Relaxed structures: Fm-3m LiF(100) on P63/m Si3N4(10-10)

8 cells of LiF(100) on 3 of Si3N4(10-10), with [011] along [0001]; the film is strained by +3.5% and +1.6% in the plane and −1.4% along its normal. The learned potential PET-MAD placed the film on the substrate, for up to three pairs of terminations. DFT then relaxed up to 6 Å on each side of the interface, with the rest of the substrate held and the rest of the film rigid, and the same atoms of each slab alone.

The interface (72 F, 72 Li, 72 N and 54 Si atoms), relaxed in r2SCAN+rVV10:
270
Lattice="2.9027 0 0 0 22.7912 0 0 0 50.4" pbc="T T F"
N 2.179 3.792 7.279
N 2.179 11.389 7.279
N 2.179 18.986 7.279
N 2.175 6.566 7.397
N 2.175 14.164 7.397
N 2.175 21.761 7.397
Si 0.724 7.366 7.458
Si 0.724 14.963 7.458
Si 0.724 22.56 7.458
N 0.725 1.39 7.58
N 0.725 8.987 7.58
N 0.725 16.584 7.58
Si 2.177 2.332 7.985
Si 2.177 9.929 7.985
Si 2.177 17.526 7.985
Si 2.178 5.009 8.352
Si 2.178 12.606 8.352
Si 2.178 20.203 8.352
N 0.726 5.274 9.307
N 0.726 12.871 9.307
N 0.726 20.468 9.307
N 2.177 2.349 9.741
N 2.177 9.946 9.741
N 2.177 17.543 9.741
Si 0.726 2.409 10.684
Si 0.726 10.006 10.684
Si 0.726 17.604 10.684
Si 0.724 5.399 11.044
Si 0.724 12.996 11.044
Si 0.724 20.593 11.044
N 2.175 6.233 11.486
N 2.175 13.83 11.486
N 2.175 21.427 11.486
N 0.725 1.015 11.703
N 0.725 3.803 11.708
N 0.725 8.612 11.703
N 0.725 11.4 11.708
N 0.725 16.209 11.703
N 0.725 18.997 11.708
Si 2.177 0.215 12.195
Si 2.177 7.812 12.195
Si 2.177 15.409 12.195
Si 0.726 3.583 13.431
Si 0.726 11.18 13.431
Si 0.726 18.777 13.431
N 2.177 0 13.909
N 2.177 2.776 13.93
N 2.177 7.597 13.909
N 2.177 10.373 13.93
N 2.177 15.194 13.909
N 2.177 17.97 13.93
N 0.726 5.169 14.131
N 0.726 12.766 14.131
N 0.726 20.363 14.131
Si 2.177 6.005 14.58
Si 2.177 13.602 14.58
Si 2.177 21.199 14.58
Si 2.177 1.377 14.953
Si 2.177 8.974 14.953
Si 2.177 16.571 14.953
N 0.726 1.406 15.901
N 0.726 9.003 15.901
N 0.726 16.6 15.901
N 2.177 6.191 16.303
N 2.177 13.788 16.303
N 2.177 21.385 16.303
Si 0.726 6.22 17.252
Si 0.726 13.817 17.252
Si 0.726 21.414 17.252
Si 0.726 1.592 17.625
Si 0.726 9.189 17.625
Si 0.726 16.787 17.625
N 2.177 2.428 18.074
N 2.177 10.025 18.074
N 2.177 17.622 18.074
N 0.726 0 18.295
N 0.726 4.821 18.275
N 0.726 7.597 18.295
N 0.726 12.418 18.275
N 0.726 15.194 18.295
N 0.726 20.015 18.275
Si 2.177 4.014 18.774
Si 2.177 11.611 18.774
Si 2.177 19.208 18.774
Si 0.726 7.382 20.01
Si 0.726 14.979 20.01
Si 0.726 22.576 20.01
N 2.177 3.792 20.504
N 2.177 6.578 20.492
N 2.177 11.382 20.477
N 2.177 14.167 20.486
N 2.177 18.977 20.504
N 2.177 21.763 20.49
N 0.726 1.361 20.748
N 0.726 8.961 20.721
N 0.726 16.55 20.735
Si 2.177 2.2 21.213
Si 2.177 9.797 21.154
Si 2.177 17.383 21.205
Si 2.177 5.189 21.523
Si 2.177 12.771 21.487
Si 2.177 20.375 21.524
N 0.726 12.803 22.422
N 0.726 5.268 22.465
N 0.726 20.431 22.469
N 2.177 10 22.879
N 2.177 17.492 22.947
N 2.177 2.37 22.952
Si 0.726 10.201 23.817
Si 0.726 2.59 23.92
Si 0.726 17.705 23.916
Si 0.726 12.932 24.138
Si 0.726 5.377 24.203
Si 0.726 20.499 24.21
N 2.178 6.324 24.625
N 2.177 13.828 24.551
N 2.177 21.436 24.645
N 0.726 3.899 24.924
N 0.726 8.767 24.914
N 0.726 11.463 24.902
N 0.726 19.013 24.915
N 0.726 1.1 24.999
N 0.726 16.232 25.019
Si 2.177 0.228 25.172
Si 2.177 7.902 25.152
Si 2.177 15.369 25.194
Li 0.726 10.299 26.455
Li 0.711 18.742 26.844
F 2.178 0.012 26.924
Li 0.711 4.047 26.88
F 2.178 7.877 26.861
F 2.177 14.938 26.864
Li 0.725 12.396 27.071
Li 0.725 1.631 27.341
F 2.177 11.202 27.377
F 2.176 2.727 27.464
F 2.176 5.413 27.535
Li 0.725 16.288 27.474
F 2.176 17.421 27.502
F 2.177 20.089 27.506
Li 0.726 21.18 27.48
Li 0.725 6.554 27.561
F 0.727 12.913 29.061
F 0.726 1.335 29.325
Li 2.175 2.87 29.347
F 0.726 7.109 29.336
Li 2.175 11.243 29.254
Li 2.177 14.293 29.328
F 0.726 15.702 29.291
Li 2.175 5.46 29.421
Li 2.177 8.514 29.433
F 0.725 9.878 29.389
Li 2.175 17.313 29.393
Li 2.175 19.896 29.378
F 0.726 21.471 29.359
Li 2.177 0.02 29.5
F 0.724 4.186 29.521
F 0.725 18.595 29.529
Li 0.725 7.075 31.334
Li 0.725 9.947 31.32
F 2.177 11.422 31.262
Li 0.726 12.816 31.279
F 2.178 14.225 31.269
Li 0.725 15.709 31.299
F 2.177 0.003 31.37
Li 0.725 1.435 31.356
F 2.177 2.796 31.37
Li 0.724 4.223 31.382
F 2.177 5.69 31.361
F 2.177 8.529 31.353
F 2.177 17.079 31.355
Li 0.724 18.553 31.385
F 2.177 19.986 31.375
Li 0.725 21.361 31.358
F 0.726 1.419 33.303
Li 2.177 2.844 33.303
F 0.726 4.268 33.303
Li 2.177 5.693 33.303
F 0.726 7.117 33.303
Li 2.177 8.541 33.303
F 0.726 9.966 33.303
Li 2.177 11.39 33.303
F 0.726 12.815 33.303
Li 2.177 14.239 33.303
F 0.726 15.664 33.303
Li 2.177 17.088 33.303
F 0.726 18.513 33.303
Li 2.177 19.937 33.303
F 0.726 21.362 33.303
Li 2.177 22.786 33.303
Li 0.726 1.419 35.259
F 2.177 2.844 35.259
Li 0.726 4.268 35.259
F 2.177 5.693 35.259
Li 0.726 7.117 35.259
F 2.177 8.541 35.259
Li 0.726 9.966 35.259
F 2.177 11.39 35.259
Li 0.726 12.815 35.259
F 2.177 14.239 35.259
Li 0.726 15.664 35.259
F 2.177 17.088 35.259
Li 0.726 18.513 35.259
F 2.177 19.937 35.259
Li 0.726 21.362 35.259
F 2.177 22.786 35.259
F 0.726 1.419 37.215
Li 2.177 2.844 37.215
F 0.726 4.268 37.215
Li 2.177 5.693 37.215
F 0.726 7.117 37.215
Li 2.177 8.541 37.215
F 0.726 9.966 37.215
Li 2.177 11.39 37.215
F 0.726 12.815 37.215
Li 2.177 14.239 37.215
F 0.726 15.664 37.215
Li 2.177 17.088 37.215
F 0.726 18.513 37.215
Li 2.177 19.937 37.215
F 0.726 21.362 37.215
Li 2.177 22.786 37.215
Li 0.726 1.419 39.172
F 2.177 2.844 39.172
Li 0.726 4.268 39.172
F 2.177 5.693 39.172
Li 0.726 7.117 39.172
F 2.177 8.541 39.172
Li 0.726 9.966 39.172
F 2.177 11.39 39.172
Li 0.726 12.815 39.172
F 2.177 14.239 39.172
Li 0.726 15.664 39.172
F 2.177 17.088 39.172
Li 0.726 18.513 39.172
F 2.177 19.937 39.172
Li 0.726 21.362 39.172
F 2.177 22.786 39.172
F 0.727 1.418 41.131
Li 2.182 2.846 41.143
F 0.727 4.267 41.131
Li 2.182 5.695 41.143
F 0.727 7.116 41.131
Li 2.182 8.544 41.143
F 0.727 9.965 41.131
Li 2.182 11.393 41.143
F 0.727 12.814 41.131
Li 2.182 14.242 41.143
F 0.727 15.663 41.131
Li 2.182 17.091 41.143
F 0.727 18.512 41.131
Li 2.182 19.94 41.143
F 0.727 21.36 41.131
Li 2.182 22.789 41.143
Li 0.726 1.418 43.051
F 2.182 2.843 43.13
Li 0.726 4.266 43.051
F 2.182 5.692 43.13
Li 0.726 7.115 43.051
F 2.182 8.541 43.13
Li 0.726 9.964 43.051
F 2.182 11.39 43.13
Li 0.726 12.813 43.051
F 2.182 14.239 43.13
Li 0.726 15.662 43.051
F 2.182 17.087 43.13
Li 0.726 18.511 43.051
F 2.182 19.936 43.13
Li 0.726 21.36 43.051
F 2.182 22.785 43.13

The strained slab of Fm-3m LiF(100) alone (72 F and 72 Li atoms), relaxed in r2SCAN+rVV10:
144
Lattice="2.9027 0 0 0 22.7912 0 0 0 28.8" pbc="T T F"
F 2.173 2.844 6.546
F 2.174 5.693 6.547
F 2.173 8.541 6.547
F 2.173 11.39 6.546
F 2.174 14.238 6.545
F 2.174 17.087 6.546
F 2.175 19.936 6.546
F 2.174 22.785 6.545
Li 0.721 1.415 6.605
Li 0.718 4.263 6.605
Li 0.716 7.113 6.605
Li 0.719 9.963 6.607
Li 0.719 12.808 6.603
Li 0.721 15.659 6.604
Li 0.719 18.509 6.605
Li 0.715 21.358 6.605
F 0.722 1.419 8.53
Li 2.169 2.843 8.52
F 0.722 4.267 8.53
Li 2.168 5.692 8.517
F 0.722 7.116 8.531
Li 2.17 8.54 8.518
F 0.722 9.966 8.531
Li 2.17 11.39 8.52
F 0.722 12.814 8.53
Li 2.17 14.237 8.515
F 0.722 15.663 8.53
Li 2.17 17.086 8.517
F 0.722 18.512 8.53
Li 2.17 19.935 8.517
F 0.722 21.361 8.53
Li 2.17 22.784 8.517
Li 0.717 1.418 10.488
F 2.173 2.844 10.488
Li 0.718 4.269 10.489
F 2.172 5.693 10.488
Li 0.717 7.117 10.488
F 2.172 8.542 10.488
Li 0.717 9.965 10.489
F 2.173 11.391 10.488
Li 0.718 12.816 10.489
F 2.173 14.239 10.488
Li 0.718 15.662 10.488
F 2.173 17.088 10.487
Li 0.719 18.511 10.488
F 2.173 19.937 10.487
Li 0.718 21.36 10.488
F 2.173 22.786 10.487
F 0.72 1.42 12.448
Li 2.171 2.845 12.448
F 0.72 4.269 12.448
Li 2.171 5.694 12.448
F 0.72 7.118 12.448
Li 2.171 8.542 12.448
F 0.72 9.967 12.448
Li 2.171 11.391 12.448
F 0.72 12.816 12.448
Li 2.171 14.24 12.448
F 0.72 15.665 12.448
Li 2.171 17.089 12.448
F 0.72 18.514 12.448
Li 2.171 19.938 12.448
F 0.72 21.363 12.448
Li 2.171 22.787 12.448
Li 0.72 1.42 14.404
F 2.171 2.845 14.404
Li 0.72 4.269 14.404
F 2.171 5.694 14.404
Li 0.72 7.118 14.404
F 2.171 8.542 14.404
Li 0.72 9.967 14.404
F 2.171 11.391 14.404
Li 0.72 12.816 14.404
F 2.171 14.24 14.404
Li 0.72 15.665 14.404
F 2.171 17.089 14.404
Li 0.72 18.514 14.404
F 2.171 19.938 14.404
Li 0.72 21.363 14.404
F 2.171 22.787 14.404
F 0.72 1.42 16.36
Li 2.171 2.845 16.36
F 0.72 4.269 16.36
Li 2.171 5.694 16.36
F 0.72 7.118 16.36
Li 2.171 8.542 16.36
F 0.72 9.967 16.36
Li 2.171 11.391 16.36
F 0.72 12.816 16.36
Li 2.171 14.24 16.36
F 0.72 15.665 16.36
Li 2.171 17.089 16.36
F 0.72 18.514 16.36
Li 2.171 19.938 16.36
F 0.72 21.363 16.36
Li 2.171 22.787 16.36
Li 0.72 1.42 18.316
F 2.171 2.845 18.316
Li 0.72 4.269 18.316
F 2.171 5.694 18.316
Li 0.72 7.118 18.316
F 2.171 8.542 18.316
Li 0.72 9.967 18.316
F 2.171 11.391 18.316
Li 0.72 12.816 18.316
F 2.171 14.24 18.316
Li 0.72 15.665 18.316
F 2.171 17.089 18.316
Li 0.72 18.514 18.316
F 2.171 19.938 18.316
Li 0.72 21.363 18.316
F 2.171 22.787 18.316
Li 2.176 -0.002 20.288
F 0.722 1.419 20.276
Li 2.176 2.847 20.288
F 0.722 4.268 20.276
Li 2.176 5.696 20.288
F 0.722 7.117 20.276
Li 2.176 8.545 20.288
F 0.722 9.966 20.276
Li 2.176 11.394 20.288
F 0.722 12.815 20.276
Li 2.176 14.243 20.288
F 0.722 15.664 20.276
Li 2.176 17.092 20.288
F 0.722 18.512 20.276
Li 2.176 19.941 20.288
F 0.722 21.361 20.276
Li 0.72 1.419 22.196
Li 0.72 4.267 22.196
Li 0.72 7.116 22.196
Li 0.72 9.965 22.196
Li 0.72 12.814 22.196
Li 0.72 15.663 22.196
Li 0.72 18.512 22.196
Li 0.72 21.361 22.196
F 2.176 2.844 22.275
F 2.176 5.693 22.275
F 2.176 8.542 22.275
F 2.176 11.391 22.275
F 2.176 14.24 22.275
F 2.176 17.088 22.275
F 2.176 19.937 22.275
F 2.176 22.786 22.275
